Relaxed point defects in Dy2O3 (P-3m1)

Each is one defect in a periodic cell, named by the atoms that it adds and removes. Nearby atoms may have rearranged, and its site needn't be the most stable one. Unless it was free, the lattice is the bulk crystal's, which may come from another functional.

Dy in place of one O atom (Dy29O41, charge +1, atomic moments summing to 1.7 μB), loosely relaxed in r2SCAN:
70
Lattice="1.828 -9.4988 0 -7.3122 -6.3325 -5.8081 9.1402 -3.1663 -5.8081" pbc="T T T"
Dy 3.604 -16.992 -10.184
Dy 0.09 -10.561 -10.194
Dy 3.587 -10.5 -10.193
Dy 1.834 -13.823 -10.132
O 3.683 -14.886 -9.63
O 1.851 -11.701 -9.566
O 0.007 -14.818 -9.498
O -0.057 -8.468 -9.508
O 3.679 -8.4 -9.54
O 6.982 -10.481 -7.995
O 1.914 -13.755 -7.853
O 5.425 -13.701 -7.923
O -1.548 -13.523 -7.929
O 0.098 -10.533 -7.895
O 3.577 -10.511 -7.893
O 1.804 -7.44 -7.855
O -1.837 -7.402 -7.784
O 5.448 -7.323 -7.845
Dy 3.688 -14.86 -7.263
Dy 5.305 -11.631 -7.251
Dy -1.73 -11.473 -7.254
Dy 0.109 -14.786 -7.221
Dy -3.207 -14.515 -7.175
Dy 1.834 -11.656 -7.241
Dy 8.672 -11.388 -7.192
Dy -3.647 -8.47 -7.217
Dy -0.007 -8.463 -7.227
Dy 7.196 -8.458 -7.238
Dy 3.651 -8.424 -7.242
Dy 5.403 -5.238 -7.237
O -3.417 -12.575 -5.905
O 7.078 -12.476 -5.898
O -5.525 -9.755 -5.934
O 3.622 -6.324 -5.86
O -3.516 -6.112 -5.867
O 3.642 -12.596 -5.771
O 8.86 -9.578 -5.809
O -1.749 -9.537 -5.833
O 5.391 -9.455 -5.768
O 7.388 -6.54 -5.836
O 0.031 -6.322 -5.785
O 0.124 -12.554 -5.737
O 1.837 -9.488 -5.653
Dy -3.656 -10.588 -4.398
Dy 5.546 -7.37 -4.392
Dy -1.875 -7.343 -4.426
Dy 0.023 -4.247 -4.37
Dy 3.656 -4.173 -4.379
Dy -1.795 -13.659 -4.311
Dy 0.038 -10.554 -4.305
Dy 7.26 -10.566 -4.29
Dy 3.638 -10.514 -4.306
Dy 1.825 -7.409 -4.328
O -3.736 -8.451 -3.998
O 5.521 -5.212 -3.926
O 1.893 -5.302 -3.758
O -1.835 -5.239 -3.773
O 5.417 -11.58 -3.66
O -1.804 -11.547 -3.689
O -0.069 -8.394 -3.663
O 1.855 -11.653 -3.563
O 3.724 -8.379 -3.627
O 0.015 -4.544 -2.101
O 3.725 -4.208 -2.105
O 1.829 -7.432 -1.956
O -0.025 -10.548 -1.902
O 3.674 -10.524 -1.877
Dy 1.822 -9.517 -1.486
Dy 1.958 -5.328 -1.473
Dy 0.017 -2.621 -1.333

Dy in place of one O atom (Dy29O41, charge +3, atomic moments summing to 1.9 μB), loosely relaxed in r2SCAN:
70
Lattice="1.828 -9.4988 0 -7.3122 -6.3325 -5.8081 9.1402 -3.1663 -5.8081" pbc="T T T"
Dy 3.638 -16.814 -10.265
Dy 3.816 -10.645 -10.278
Dy 1.719 -13.876 -10.163
O 1.834 -11.61 -10.113
O 3.697 -8.447 -10.052
O -0.023 -8.497 -10.012
O 3.672 -14.79 -9.611
O -0.107 -14.829 -9.465
O 0.06 -10.59 -8.054
O 3.598 -10.574 -8.025
O 1.825 -7.463 -8.029
O 5.418 -7.369 -7.975
O 5.48 -13.779 -7.874
O 1.854 -13.715 -7.929
O 7.194 -10.513 -7.904
O -1.816 -7.504 -7.938
O -1.696 -13.638 -7.84
Dy 3.662 -14.835 -7.363
Dy 5.422 -11.659 -7.354
Dy 1.814 -11.649 -7.351
Dy -1.824 -11.524 -7.356
Dy 0.004 -8.493 -7.413
Dy 3.658 -8.456 -7.418
Dy 7.255 -8.419 -7.264
Dy 0.074 -14.867 -7.242
Dy -3.701 -8.426 -7.161
Dy 5.478 -5.307 -7.164
O 9.334 -13.562 -6.792
Dy 8.759 -11.393 -6.762
Dy -3.258 -14.566 -6.726
O -5.31 -9.774 -5.863
O -1.663 -9.527 -5.881
O 1.818 -9.51 -5.925
O 0.063 -6.504 -5.944
O 3.589 -6.49 -5.941
O 3.572 -12.594 -5.796
O -3.287 -12.416 -5.767
O 5.317 -9.467 -5.827
O 7.127 -6.601 -5.795
O -3.304 -6.337 -5.822
O 0.18 -12.535 -5.746
O 6.898 -12.492 -5.746
O 8.833 -9.353 -5.743
Dy 3.615 -10.512 -4.678
Dy 1.832 -7.319 -4.704
Dy 0.014 -10.509 -4.643
Dy 7.166 -4.346 -4.484
Dy -3.555 -10.61 -4.36
Dy -1.629 -13.566 -4.338
Dy 7.092 -10.544 -4.303
Dy 5.375 -7.458 -4.317
Dy -1.683 -7.365 -4.341
Dy 3.538 -4.098 -4.33
Dy 0.057 -4.055 -4.247
O -3.541 -8.487 -3.858
O 5.332 -5.291 -3.888
O -1.707 -5.234 -3.782
O 1.822 -5.398 -3.716
O 5.178 -11.465 -3.554
O 0.194 -8.472 -3.572
O 3.481 -8.49 -3.576
O -1.573 -11.459 -3.548
O 1.836 -11.415 -3.502
Dy 1.844 -9.448 -2.358
O 3.664 -4.167 -2.111
O 0.057 -4.32 -2.034
Dy 1.912 -5.308 -1.414
O 1.849 -7.619 -0.957
Dy 0.01 -2.479 -0.957
O 1.59 -0.887 -0.967

Dy in place of one O atom (Dy29O41, charge +5), loosely relaxed in r2SCAN:
70
Lattice="1.828 -9.4988 0 -7.3122 -6.3325 -5.8081 9.1402 -3.1663 -5.8081" pbc="T T T"
Dy 3.638 -16.873 -10.849
Dy 1.949 -13.651 -10.051
Dy -0.014 -10.406 -10.092
Dy 3.608 -10.387 -10.001
O 1.806 -11.497 -9.497
O 3.624 -15.077 -9.279
O 0.262 -14.837 -9.341
O 3.323 -8.244 -9.291
O 0.267 -8.25 -9.242
Dy 1.826 -7.354 -7.967
O -1.739 -13.825 -7.894
O -0.184 -10.551 -7.833
O 3.782 -10.51 -7.752
O 5.626 -7.551 -7.827
O 5.527 -13.618 -7.708
O 1.874 -13.466 -7.629
O -1.991 -7.389 -7.431
Dy 1.785 -11.331 -7.261
Dy -1.915 -11.741 -7.23
Dy 5.638 -11.546 -7.179
Dy 7.504 -8.482 -7.235
Dy 5.364 -5.447 -7.226
Dy 0.135 -14.736 -7.135
Dy -3.815 -8.544 -7.085
Dy 3.685 -14.232 -6.781
Dy -0.45 -8.697 -6.749
Dy 4.136 -8.661 -6.735
O 1.833 -9.056 -6.366
O 3.342 -6.534 -6.365
O 0.41 -6.5 -6.339
O -3.674 -12.811 -5.927
O 9.219 -9.504 -5.94
O 10.806 -12.629 -5.845
O -5.516 -9.763 -5.759
O -0.184 -12.591 -5.691
O 3.833 -12.386 -5.654
O -2.084 -9.769 -5.71
O 5.877 -9.548 -5.716
O 7.512 -6.542 -5.743
O 7.445 -12.439 -5.626
O -4.006 -6.262 -5.619
Dy 1.835 -7.394 -4.537
Dy -0.085 -4.03 -4.365
Dy -1.933 -13.817 -4.31
Dy -0.272 -10.744 -4.258
Dy 5.825 -7.463 -4.266
Dy -2.023 -7.419 -4.348
Dy 3.773 -4.066 -4.277
Dy -3.793 -10.605 -4.237
Dy 3.743 -10.645 -4.183
Dy 7.437 -10.573 -4.182
O -0.074 -8.517 -4.182
O 3.786 -8.446 -4.137
O 1.835 -5.208 -4.117
O -1.77 -5.317 -3.998
O 5.49 -5.347 -3.938
O 1.749 -11.437 -3.815
O -3.773 -8.473 -3.728
O -2.055 -11.756 -3.609
O 5.587 -11.545 -3.533
O -1.748 -7.394 -2.197
O 1.834 -7.444 -2.189
O 0.039 -4.14 -2.213
O 3.635 -4.271 -2.116
O -0.154 -10.642 -2.025
O 3.572 -10.599 -1.986
Dy 1.799 -5.265 -1.654
Dy -0.019 -8.521 -1.595
Dy 3.733 -8.474 -1.557
Dy -0.113 -2.113 -1.368

Dy in place of one O atom (Dy29O41, charge -1), loosely relaxed in r2SCAN:
70
Lattice="1.828 -9.4988 0 -7.3122 -6.3325 -5.8081 9.1402 -3.1663 -5.8081" pbc="T T T"
Dy 3.61 -16.967 -10.142
Dy 1.843 -13.796 -10.139
Dy 0.073 -10.56 -10.149
Dy 3.604 -10.508 -10.147
O 3.678 -14.855 -9.585
O 0.018 -14.801 -9.5
O 1.844 -11.676 -9.498
O -0.05 -8.456 -9.462
O 3.673 -8.404 -9.483
O 7.066 -10.487 -7.957
O 1.894 -13.753 -7.851
O 5.459 -13.721 -7.925
O -1.618 -13.563 -7.914
O 0.069 -10.527 -7.797
O 3.595 -10.511 -7.802
O -1.857 -7.392 -7.819
O 1.809 -7.427 -7.765
O 5.468 -7.324 -7.849
Dy 5.367 -11.641 -7.269
Dy -1.787 -11.503 -7.261
Dy -3.676 -8.455 -7.26
Dy 5.465 -5.224 -7.264
Dy 0.074 -14.776 -7.219
Dy 3.694 -14.814 -7.248
Dy -3.311 -14.578 -7.178
Dy 1.832 -11.652 -7.211
Dy -0.031 -8.435 -7.199
Dy 3.671 -8.41 -7.21
Dy 7.233 -8.449 -7.23
O -3.456 -12.565 -5.881
O 7.115 -12.542 -5.889
O -5.506 -9.731 -5.878
O 3.674 -12.687 -5.831
O 0.087 -12.646 -5.767
O -1.861 -9.498 -5.844
O 8.929 -9.514 -5.79
O 5.469 -9.443 -5.776
O 7.35 -6.492 -5.816
O -0.028 -6.31 -5.801
O 3.684 -6.292 -5.843
O -3.535 -6.187 -5.839
O 1.844 -9.504 -5.656
Dy -3.659 -10.579 -4.408
Dy -1.893 -7.361 -4.401
Dy 5.549 -7.357 -4.378
Dy 0.007 -4.269 -4.371
Dy 3.656 -4.195 -4.397
Dy -1.81 -13.675 -4.324
Dy 0.053 -10.559 -4.319
Dy 3.644 -10.512 -4.317
Dy 7.279 -10.549 -4.313
Dy 1.825 -7.42 -4.342
O -3.732 -8.459 -3.861
O -0.076 -8.406 -3.764
O -1.85 -5.253 -3.755
O 1.873 -5.301 -3.794
O 5.509 -5.212 -3.836
O 1.864 -11.68 -3.696
O -1.809 -11.569 -3.744
O 5.452 -11.597 -3.728
O 3.728 -8.38 -3.724
O -0.009 -10.568 -2.066
O 1.824 -7.403 -2.1
O 0.016 -4.475 -2.105
O 3.674 -4.211 -2.113
O 3.682 -10.545 -2.05
Dy 1.909 -5.342 -1.479
Dy 1.83 -9.502 -1.352
Dy -0.352 -8.266 -1.386
Dy 0.018 -2.507 -1.355

Dy in place of one O atom (Dy29O41, charge -3), loosely relaxed in r2SCAN:
70
Lattice="1.828 -9.4988 0 -7.3122 -6.3325 -5.8081 9.1402 -3.1663 -5.8081" pbc="T T T"
O 1.62 -18.062 -10.295
Dy 0.194 -10.768 -10.17
Dy 1.949 -13.789 -10.126
Dy 3.729 -10.453 -10.11
Dy 3.54 -16.992 -9.825
O 3.754 -14.83 -9.593
O 0.012 -14.584 -9.578
O 2.026 -11.684 -9.572
O 3.706 -8.343 -9.512
Dy -0.861 -8.913 -8.074
O 5.476 -13.713 -7.953
O 1.92 -13.603 -7.873
O 0.006 -10.906 -7.868
O 7.472 -10.604 -7.879
O 3.861 -10.509 -7.874
O -2.227 -7.22 -7.885
O -1.821 -13.746 -7.834
O 5.564 -7.325 -7.841
Dy 0.122 -14.704 -7.302
Dy 3.686 -14.705 -7.274
Dy 5.607 -11.645 -7.314
Dy 1.976 -11.48 -7.287
Dy 3.76 -8.404 -7.252
Dy 7.36 -8.446 -7.267
Dy -1.909 -11.69 -7.207
Dy -3.793 -8.544 -7.227
Dy 5.492 -5.198 -7.249
Dy -3.586 -14.812 -7.102
Dy 9.137 -11.606 -6.801
Dy 0.895 -7.897 -6.505
O 7.077 -12.767 -5.963
O -1.997 -9.615 -5.915
O 3.657 -12.652 -5.776
O -3.485 -12.639 -5.799
O 2.105 -9.692 -5.775
O -5.448 -9.608 -5.834
O 5.607 -9.433 -5.786
O 9.012 -9.306 -5.817
O -7.184 -6.522 -5.756
O 7.371 -6.197 -5.825
O -0.211 -6.024 -5.783
O 0.003 -12.684 -5.684
O -3.748 -6.273 -5.69
O 3.932 -6.197 -5.7
Dy -3.603 -10.579 -4.396
Dy 0.034 -10.527 -4.4
Dy 7.183 -10.317 -4.383
Dy -1.777 -7.339 -4.422
Dy -0.017 -4.194 -4.378
Dy 3.712 -4.2 -4.383
Dy -1.781 -13.669 -4.335
Dy 3.644 -10.576 -4.331
Dy 5.488 -7.301 -4.344
O 0.145 -8.355 -4.179
Dy 2.061 -7.293 -4.057
O 5.458 -11.61 -3.789
O -3.567 -8.443 -3.806
O -1.753 -11.55 -3.725
O 1.801 -11.577 -3.704
O -1.824 -5.296 -3.687
O 1.818 -5.233 -3.688
O 5.523 -5.241 -3.716
O 3.769 -8.474 -3.643
O 0.02 -10.372 -2.054
O 3.587 -4.293 -2.081
O 0.003 -4.177 -2.057
O 3.626 -10.565 -2.031
O 1.8 -7.439 -1.817
Dy 1.776 -5.262 -1.351
Dy -0.04 -2.063 -1.438

Dy in place of one O atom (Dy29O41, charge +2, atomic moments summing to 1 μB), relaxed in r2SCAN:
70
Lattice="1.828 -9.4988 0 -7.3122 -6.3325 -5.8081 9.1402 -3.1663 -5.8081" pbc="T T T"
Dy 3.639 -16.807 -10.269
Dy 3.808 -10.652 -10.288
Dy 1.722 -13.867 -10.177
O 1.824 -11.603 -10.115
O 3.693 -8.454 -10.075
O 1.809 -17.997 -10.024
O 3.669 -14.786 -9.598
O -0.096 -14.836 -9.462
O 0.067 -10.585 -8.048
O 3.588 -10.574 -8.034
O 1.83 -7.466 -8.035
O 5.408 -7.372 -7.979
O 5.47 -13.771 -7.873
O 1.86 -13.71 -7.923
O 7.19 -10.505 -7.905
O -1.81 -7.512 -7.949
O -1.684 -13.634 -7.841
Dy -1.822 -11.524 -7.352
Dy 0.011 -8.487 -7.399
Dy 3.658 -8.461 -7.401
Dy 3.664 -14.844 -7.345
Dy 1.817 -11.651 -7.338
Dy 5.415 -11.65 -7.344
Dy 7.259 -8.412 -7.27
Dy 0.081 -14.876 -7.248
Dy -3.699 -8.426 -7.163
Dy 5.48 -5.306 -7.164
O 9.326 -13.561 -6.797
Dy 8.761 -11.402 -6.773
O -5.717 -7.224 -6.775
Dy -3.252 -14.569 -6.731
O 0.05 -6.513 -5.952
O -5.307 -9.776 -5.856
O -1.669 -9.525 -5.88
O 1.818 -9.5 -5.916
O 3.61 -6.489 -5.938
O 3.581 -12.609 -5.798
O -3.291 -12.41 -5.771
O 5.331 -9.464 -5.842
O 7.111 -6.603 -5.788
O -3.297 -6.351 -5.835
O 0.171 -12.534 -5.745
O 6.89 -12.5 -5.741
O 8.844 -9.344 -5.747
Dy 3.61 -10.503 -4.652
Dy 1.839 -7.331 -4.664
Dy 0.009 -10.511 -4.629
Dy 7.163 -4.344 -4.48
Dy -3.563 -10.606 -4.357
Dy -1.633 -13.569 -4.343
Dy 7.095 -10.546 -4.318
Dy 5.385 -7.455 -4.334
Dy -1.684 -7.371 -4.341
Dy 3.537 -4.098 -4.332
Dy 0.05 -4.04 -4.242
O -3.547 -8.482 -3.853
O 5.334 -5.285 -3.878
O -1.705 -5.24 -3.792
O 1.822 -5.396 -3.717
O -1.598 -11.463 -3.561
O 5.183 -11.473 -3.556
O 0.164 -8.489 -3.563
O 3.52 -8.49 -3.594
O 1.827 -11.408 -3.477
Dy 1.857 -9.425 -2.364
O 3.664 -4.169 -2.107
O 0.068 -4.333 -2.046
Dy 1.91 -5.31 -1.412
Dy -0.01 -2.466 -0.985
O 1.85 -7.614 -0.938

Dy in place of one O atom (Dy29O41, charge +4, atomic moments summing to 0.9 μB), loosely relaxed in r2SCAN:
70
Lattice="1.828 -9.4988 0 -7.3122 -6.3325 -5.8081 9.1402 -3.1663 -5.8081" pbc="T T T"
Dy 3.636 -16.824 -10.271
Dy 3.805 -10.644 -10.272
Dy 1.73 -13.883 -10.166
O 1.832 -11.614 -10.091
O 3.711 -8.441 -10.053
O -0.035 -8.496 -9.997
O 3.687 -14.798 -9.629
O -0.101 -14.83 -9.47
O 0.057 -10.593 -8.035
O 3.6 -10.572 -8.024
O 1.828 -7.462 -8.042
O 5.429 -7.362 -7.961
O 5.486 -13.78 -7.879
O 1.87 -13.725 -7.936
O 7.194 -10.513 -7.908
O -1.834 -7.504 -7.923
O -1.689 -13.637 -7.843
Dy 3.673 -14.844 -7.373
Dy 1.821 -11.66 -7.37
Dy 5.421 -11.661 -7.369
Dy -1.838 -11.522 -7.379
Dy 0.006 -8.484 -7.429
Dy 3.658 -8.452 -7.422
Dy 7.262 -8.419 -7.256
Dy 0.093 -14.866 -7.245
Dy -3.716 -8.435 -7.162
Dy 5.484 -5.305 -7.158
O 9.338 -13.542 -6.788
Dy -3.208 -14.555 -6.707
Dy 8.722 -11.396 -6.74
O -5.324 -9.762 -5.871
O -1.672 -9.529 -5.885
O 1.825 -9.493 -5.931
O 0.066 -6.522 -5.941
O 3.585 -6.502 -5.931
O 3.572 -12.586 -5.788
O -3.257 -12.446 -5.776
O 5.307 -9.461 -5.823
O 8.845 -9.372 -5.755
O 7.133 -6.597 -5.79
O -3.31 -6.279 -5.82
O 0.198 -12.54 -5.731
O 6.89 -12.466 -5.745
Dy -0.007 -10.517 -4.718
Dy 3.622 -10.514 -4.716
Dy 1.833 -7.326 -4.707
Dy 7.168 -4.348 -4.467
Dy -3.547 -10.612 -4.361
Dy -1.607 -13.557 -4.298
Dy 7.072 -10.547 -4.278
Dy 5.377 -7.459 -4.324
Dy -1.683 -7.367 -4.346
Dy 3.526 -4.1 -4.335
Dy 0.058 -4.046 -4.238
O -3.542 -8.483 -3.876
O 5.326 -5.288 -3.896
O -1.694 -5.235 -3.772
O 1.812 -5.406 -3.71
O 0.189 -8.526 -3.553
O -1.558 -11.451 -3.548
O 5.154 -11.466 -3.546
O 1.825 -11.366 -3.489
O 3.476 -8.527 -3.546
Dy 1.821 -9.45 -2.358
O 3.647 -4.171 -2.113
O 0.057 -4.305 -2.031
Dy 1.896 -5.308 -1.418
O 1.866 -7.656 -0.976
O 1.574 -0.85 -0.978
Dy 0 -2.474 -0.946

Dy in place of one O atom (Dy29O41, charge -2, atomic moments summing to 0.8 μB), loosely relaxed in r2SCAN:
70
Lattice="1.828 -9.4988 0 -7.3122 -6.3325 -5.8081 9.1402 -3.1663 -5.8081" pbc="T T T"
Dy 0.11 -10.571 -10.165
Dy 3.591 -10.485 -10.154
Dy 3.588 -16.969 -10.137
Dy 1.839 -13.773 -10.14
O 3.669 -14.854 -9.58
O 0.033 -14.813 -9.489
O 3.661 -8.384 -9.467
O 1.867 -11.677 -9.43
O -0.056 -8.461 -9.438
O 7.05 -10.472 -7.969
O 5.457 -13.73 -7.934
O -1.616 -13.552 -7.917
O 5.462 -7.321 -7.85
O 1.89 -13.76 -7.828
O 0.082 -10.528 -7.78
O 3.599 -10.502 -7.784
O -1.862 -7.397 -7.806
O 1.801 -7.427 -7.748
Dy 5.369 -11.646 -7.283
Dy -1.781 -11.495 -7.274
Dy -3.688 -8.456 -7.255
Dy 5.477 -5.218 -7.26
Dy 0.062 -14.78 -7.217
Dy 3.696 -14.814 -7.247
Dy -3.311 -14.582 -7.183
Dy 1.84 -11.655 -7.189
Dy -0.039 -8.441 -7.189
Dy 3.674 -8.405 -7.203
Dy 7.233 -8.445 -7.234
O -3.44 -12.547 -5.892
O 7.095 -12.531 -5.889
O -5.491 -9.762 -5.893
O 3.689 -12.687 -5.841
O 0.069 -12.648 -5.757
O -1.869 -9.504 -5.842
O 8.912 -9.509 -5.789
O 5.475 -9.436 -5.768
O 7.352 -6.512 -5.802
O -0.039 -6.315 -5.795
O 3.689 -6.292 -5.849
O -3.544 -6.194 -5.832
O 1.846 -9.499 -5.647
Dy -3.662 -10.583 -4.414
Dy -1.907 -7.366 -4.404
Dy 1.822 -7.418 -4.357
Dy 5.566 -7.355 -4.378
Dy 0.004 -4.282 -4.385
Dy 3.668 -4.184 -4.412
Dy -1.814 -13.67 -4.326
Dy 0.055 -10.564 -4.306
Dy 7.282 -10.554 -4.311
Dy 3.646 -10.5 -4.312
O -3.751 -8.468 -3.878
O 5.515 -5.206 -3.857
O -0.081 -8.409 -3.769
O -1.856 -5.258 -3.771
O 1.883 -5.293 -3.824
O 1.875 -11.69 -3.712
O -1.813 -11.566 -3.739
O 5.444 -11.588 -3.723
O 3.732 -8.374 -3.729
O 1.825 -7.386 -2.146
O 0.027 -4.506 -2.134
O 3.68 -4.209 -2.134
O 0.025 -10.578 -2.043
O 3.651 -10.56 -2.031
Dy 1.924 -5.35 -1.492
Dy -0.364 -8.261 -1.392
Dy 0.035 -2.536 -1.384
Dy 1.822 -9.463 -1.31

Dy in place of one O atom (Dy29O41, charge -4, atomic moments summing to 1 μB), loosely relaxed in r2SCAN:
70
Lattice="1.828 -9.4988 0 -7.3122 -6.3325 -5.8081 9.1402 -3.1663 -5.8081" pbc="T T T"
O 1.647 -18.054 -10.286
Dy 1.955 -13.777 -10.134
Dy 0.144 -10.757 -10.144
Dy 3.74 -10.443 -10.123
Dy 3.551 -16.985 -9.828
O 3.755 -14.827 -9.578
O 0.028 -14.593 -9.591
O 2.03 -11.666 -9.616
O 3.71 -8.335 -9.498
Dy -0.8 -8.904 -7.977
O 5.472 -13.709 -7.937
O 1.92 -13.576 -7.894
O 0.005 -11 -7.937
O 7.493 -10.608 -7.884
O 3.877 -10.518 -7.895
O -2.248 -7.188 -7.887
O -1.822 -13.748 -7.841
O 5.561 -7.326 -7.826
Dy 0.125 -14.682 -7.311
Dy 3.656 -14.691 -7.252
Dy 5.626 -11.635 -7.318
Dy 1.975 -11.447 -7.306
Dy -3.767 -8.573 -7.255
Dy 7.355 -8.458 -7.251
Dy -1.923 -11.677 -7.238
Dy 3.751 -8.426 -7.233
Dy 5.492 -5.2 -7.243
Dy -3.583 -14.817 -7.107
Dy 9.149 -11.602 -6.782
Dy 0.89 -7.883 -6.516
O 7.077 -12.769 -5.942
O -2.024 -9.644 -5.902
O 3.638 -12.65 -5.771
O -3.489 -12.643 -5.796
O 2.185 -9.702 -5.774
O -5.429 -9.627 -5.83
O 5.633 -9.458 -5.795
O 9.039 -9.303 -5.818
O -7.161 -6.489 -5.765
O 7.353 -6.196 -5.828
O -0.226 -5.95 -5.776
O -0.007 -12.674 -5.676
O -3.742 -6.242 -5.68
O 3.905 -6.233 -5.702
Dy -1.761 -7.321 -4.461
Dy -3.603 -10.573 -4.391
Dy 0.024 -10.506 -4.447
Dy 5.495 -7.335 -4.353
Dy -0.033 -4.18 -4.366
Dy 3.708 -4.207 -4.381
Dy -1.78 -13.66 -4.327
Dy 3.625 -10.593 -4.318
Dy 7.19 -10.365 -4.326
O 0.159 -8.335 -4.199
Dy 2.081 -7.292 -4.077
O 5.43 -11.624 -3.791
O -3.552 -8.433 -3.812
O 1.774 -11.563 -3.686
O -1.75 -11.544 -3.713
O -1.832 -5.293 -3.668
O 5.481 -5.293 -3.743
O 1.798 -5.237 -3.7
O 3.777 -8.492 -3.638
O 3.554 -4.324 -2.096
O 3.631 -10.581 -2.011
O 0.01 -10.358 -2.043
O -0.006 -4.167 -2.042
O 1.806 -7.444 -1.835
Dy 1.759 -5.273 -1.354
Dy -0.057 -2.049 -1.425

One O vacancy (Dy28O41), loosely relaxed in r2SCAN:
69
Lattice="1.828 -9.4988 0 -7.3122 -6.3325 -5.8081 9.1402 -3.1663 -5.8081" pbc="T T T"
Dy 3.656 -16.85 -10.15
Dy 1.827 -13.706 -10.175
Dy -0.03 -10.553 -10.148
Dy 3.677 -10.569 -10.149
O 0.011 -14.775 -9.553
O 3.658 -14.75 -9.552
O 1.818 -11.585 -9.56
O 3.639 -8.448 -9.559
O 0.017 -8.442 -9.55
O -1.815 -13.71 -7.867
O 1.831 -13.704 -7.867
O 5.5 -13.723 -7.87
O 7.304 -10.545 -7.879
O -1.829 -7.386 -7.866
O 5.474 -7.387 -7.874
O 3.663 -10.558 -7.845
O -0.011 -10.544 -7.843
O 1.827 -7.367 -7.845
Dy 0.01 -14.767 -7.255
Dy 1.82 -11.6 -7.252
Dy -3.664 -8.44 -7.259
Dy 3.651 -8.439 -7.252
Dy 7.303 -8.442 -7.252
Dy 5.495 -5.276 -7.257
Dy 3.666 -14.749 -7.248
Dy -1.84 -11.599 -7.246
Dy 5.494 -11.617 -7.244
Dy 0 -8.43 -7.249
O 0.002 -12.664 -5.811
O 3.678 -12.687 -5.815
O 7.303 -12.654 -5.811
O -3.649 -12.638 -5.808
O -5.486 -9.508 -5.817
O -1.851 -9.502 -5.812
O 1.834 -9.496 -5.81
O 5.504 -9.494 -5.808
O 9.135 -9.481 -5.806
O 7.297 -6.358 -5.816
O -3.643 -6.338 -5.808
O -0.012 -6.314 -5.811
O 3.674 -6.325 -5.809
Dy -1.835 -13.723 -4.365
Dy -3.641 -10.553 -4.371
Dy 0.008 -10.561 -4.366
Dy 3.662 -10.553 -4.372
Dy 7.32 -10.552 -4.361
Dy -1.838 -7.379 -4.378
Dy 1.835 -7.396 -4.371
Dy 5.497 -7.387 -4.374
Dy -0.005 -4.242 -4.373
Dy 3.646 -4.224 -4.366
O -1.814 -11.613 -3.754
O 1.839 -11.625 -3.778
O 5.486 -11.606 -3.754
O -0.007 -8.44 -3.779
O 3.67 -8.442 -3.771
O -1.839 -5.273 -3.756
O 1.828 -5.292 -3.755
O -3.647 -8.451 -3.744
O 5.472 -5.279 -3.746
O 0.021 -10.55 -2.064
O 3.644 -10.545 -2.07
O 1.832 -7.409 -2.062
O -0.001 -4.242 -2.071
O 3.644 -4.217 -2.066
Dy -0.024 -8.431 -1.472
Dy 3.683 -8.434 -1.47
Dy 0.007 -2.142 -1.474
Dy 1.829 -5.288 -1.446

One O vacancy (Dy28O41, charge -2), relaxed in r2SCAN:
69
Lattice="1.828 -9.4988 0 -7.3122 -6.3325 -5.8081 9.1402 -3.1663 -5.8081" pbc="T T T"
Dy 0.019 -10.658 -10.172
Dy 3.638 -10.543 -10.163
Dy 3.559 -16.851 -10.118
Dy 1.854 -13.842 -10.081
O -0.017 -8.594 -9.672
O -0.089 -14.71 -9.56
O 3.783 -14.727 -9.631
O 1.854 -11.661 -9.555
O 3.609 -8.413 -9.552
O 5.468 -13.724 -7.853
O -0.003 -10.544 -7.87
O 3.666 -10.534 -7.871
O 7.309 -10.544 -7.857
O 5.491 -7.396 -7.899
O -1.813 -13.732 -7.838
O 1.867 -13.625 -7.782
O -1.904 -7.442 -7.806
Dy 3.597 -14.902 -7.358
Dy 0.044 -8.332 -7.364
Dy 0.095 -14.815 -7.307
Dy -1.821 -11.612 -7.259
Dy 3.671 -8.431 -7.281
Dy 7.314 -8.428 -7.251
Dy 5.471 -5.275 -7.264
Dy 5.481 -11.621 -7.231
Dy 1.832 -11.548 -7.246
Dy -3.696 -8.468 -7.246
O 7.266 -12.706 -5.867
O -5.468 -9.491 -5.852
O -3.563 -12.628 -5.845
O 0.018 -12.613 -5.782
O 1.84 -9.466 -5.793
O 5.469 -9.479 -5.787
O 9.086 -9.453 -5.79
O 0.037 -6.374 -5.813
O 3.642 -6.396 -5.836
O -3.703 -6.338 -5.764
O 7.278 -6.34 -5.848
O 3.678 -12.549 -5.729
O -1.865 -9.527 -5.749
Dy -1.841 -13.723 -4.384
Dy -3.583 -10.524 -4.357
Dy 0.008 -10.541 -4.381
Dy 3.681 -10.546 -4.352
Dy -1.832 -7.392 -4.371
Dy 1.812 -7.391 -4.381
Dy 5.426 -7.385 -4.357
Dy 0.015 -4.19 -4.381
Dy 3.648 -4.186 -4.39
Dy 7.393 -10.495 -4.276
O -1.813 -5.272 -3.787
O 1.833 -5.273 -3.767
O 5.454 -5.283 -3.763
O -1.793 -11.618 -3.734
O 1.832 -11.593 -3.736
O 5.51 -11.598 -3.742
O -3.658 -8.42 -3.733
O -0.009 -8.437 -3.728
O 3.624 -8.428 -3.708
O -0.004 -10.548 -2.059
O 3.656 -10.542 -2.062
O 0.006 -4.226 -2.074
O 3.652 -4.228 -2.081
O 1.806 -7.38 -2.006
Dy -0.019 -8.458 -1.419
Dy 3.657 -8.429 -1.416
Dy 1.838 -5.262 -1.433
Dy 0.003 -2.105 -1.431
O 0.017 -0.112 -0.025
